Relaxed structures: C6N4

Hydrostatic pressure was applied to C6N4. The atoms and the lattice relaxed at each pressure.

C6N4 (P21/c), at 0.5 GPa, relaxed in r2SCAN+D3(BJ):
{"group": "P2_1/c", "cell": {"a": 6.814, "b": 5.947, "c": 9.321, "beta": 130.18}, "sites": [["C", "4e", 0.0747, 0.7448, 0.4269], ["C", "4e", 0.0951, 0.5409, 0.0017], ["C", "4e", 0.3204, 0.086, 0.581], ["N", "4e", 0.0573, 0.5701, 0.3659], ["N", "4e", 0.496, 0.6892, 0.8541]]}

C6N4 (P21/c), at 0.5 GPa, relaxed in rVV10:
{"group": "P2_1/c", "cell": {"a": 6.808, "b": 5.956, "c": 9.317, "beta": 130.45}, "sites": [["C", "4e", 0.0758, 0.7436, 0.427], ["C", "4e", 0.0958, 0.5407, 0.0015], ["C", "4e", 0.3219, 0.088, 0.5801], ["N", "4e", 0.0581, 0.5673, 0.3661], ["N", "4e", 0.4936, 0.6932, 0.8557]]}

C6N4 (P21/c), at 0.5 GPa, relaxed in HSE06+D3(BJ):
{"group": "P2_1/c", "cell": {"a": 6.843, "b": 6.025, "c": 9.374, "beta": 130.06}, "sites": [["C", "4e", 0.0747, 0.7496, 0.4263], ["C", "4e", 0.0943, 0.5394, 0.0018], ["C", "4e", 0.3189, 0.0865, 0.582], ["N", "4e", 0.0578, 0.5789, 0.3649], ["N", "4e", 0.4996, 0.6887, 0.8525]]}

C6N4 (P21/c), at 1 GPa, relaxed in r2SCAN+D3(BJ):
{"group": "P2_1/c", "cell": {"a": 6.711, "b": 5.86, "c": 9.199, "beta": 129.52}, "sites": [["C", "4e", 0.0781, 0.7404, 0.4279], ["C", "4e", 0.0968, 0.5418, 0.0023], ["C", "4e", 0.3244, 0.0864, 0.5826], ["N", "4e", 0.0627, 0.5626, 0.3678], ["N", "4e", 0.49, 0.6903, 0.8516]]}

C6N4 (P21/c), at 1 GPa, relaxed in rVV10:
{"group": "P2_1/c", "cell": {"a": 6.649, "b": 5.813, "c": 9.139, "beta": 127.93}, "sites": [["C", "4e", 0.0848, 0.7363, 0.43], ["C", "4e", 0.099, 0.543, 0.0034], ["C", "4e", 0.3279, 0.0851, 0.5861], ["N", "4e", 0.074, 0.5555, 0.3713], ["N", "4e", 0.4841, 0.6881, 0.8458]]}

C6N4 (P21/c), at 1 GPa, relaxed in HSE06+D3(BJ):
{"group": "P2_1/c", "cell": {"a": 6.738, "b": 5.929, "c": 9.242, "beta": 129.56}, "sites": [["C", "4e", 0.0778, 0.7446, 0.4273], ["C", "4e", 0.0958, 0.5404, 0.0022], ["C", "4e", 0.3227, 0.0872, 0.583], ["N", "4e", 0.0623, 0.5706, 0.3668], ["N", "4e", 0.4938, 0.6907, 0.851]]}

C6N4 (P21/c), at 1.5 GPa, relaxed in r2SCAN+D3(BJ):
{"group": "P2_1/c", "cell": {"a": 6.656, "b": 5.806, "c": 9.121, "beta": 129.62}, "sites": [["C", "4e", 0.0788, 0.7377, 0.4278], ["C", "4e", 0.0974, 0.5421, 0.0021], ["C", "4e", 0.3264, 0.0876, 0.5825], ["N", "4e", 0.0633, 0.5579, 0.368], ["N", "4e", 0.4867, 0.6929, 0.852]]}

C6N4 (P21/c), at 1.5 GPa, relaxed in rVV10:
{"group": "P2_1/c", "cell": {"a": 6.587, "b": 5.752, "c": 9.065, "beta": 127.74}, "sites": [["C", "4e", 0.0861, 0.7333, 0.4301], ["C", "4e", 0.0998, 0.5435, 0.0034], ["C", "4e", 0.3305, 0.0855, 0.5868], ["N", "4e", 0.0762, 0.5502, 0.3719], ["N", "4e", 0.48, 0.6892, 0.8446]]}

C6N4 (P21/c), at 1.5 GPa, relaxed in HSE06+D3(BJ):
{"group": "P2_1/c", "cell": {"a": 6.673, "b": 5.864, "c": 9.159, "beta": 129.64}, "sites": [["C", "4e", 0.0784, 0.7414, 0.4272], ["C", "4e", 0.0966, 0.5409, 0.0021], ["C", "4e", 0.3253, 0.0885, 0.5829], ["N", "4e", 0.0629, 0.565, 0.3669], ["N", "4e", 0.4899, 0.6936, 0.8512]]}

C6N4 (P21/c), at 2 GPa, relaxed in r2SCAN+D3(BJ):
{"group": "P2_1/c", "cell": {"a": 6.623, "b": 5.775, "c": 9.082, "beta": 130.26}, "sites": [["C", "4e", 0.0775, 0.7364, 0.427], ["C", "4e", 0.0975, 0.542, 0.0016], ["C", "4e", 0.3276, 0.0899, 0.581], ["N", "4e", 0.0601, 0.5552, 0.3667], ["N", "4e", 0.4854, 0.6979, 0.8546]]}

C6N4 (P21/c), at 2 GPa, relaxed in rVV10:
{"group": "P2_1/c", "cell": {"a": 6.623, "b": 5.798, "c": 9.098, "beta": 130.54}, "sites": [["C", "4e", 0.0783, 0.736, 0.4269], ["C", "4e", 0.0982, 0.5417, 0.0014], ["C", "4e", 0.329, 0.0914, 0.5803], ["N", "4e", 0.06, 0.5534, 0.3668], ["N", "4e", 0.4831, 0.7012, 0.8558]]}

C6N4 (P21/c), at 2 GPa, relaxed in HSE06+D3(BJ):
{"group": "P2_1/c", "cell": {"a": 6.63, "b": 5.825, "c": 9.101, "beta": 130.08}, "sites": [["C", "4e", 0.0778, 0.7396, 0.4266], ["C", "4e", 0.0969, 0.5409, 0.0017], ["C", "4e", 0.3268, 0.0904, 0.5818], ["N", "4e", 0.061, 0.5614, 0.3662], ["N", "4e", 0.4877, 0.6976, 0.8529]]}
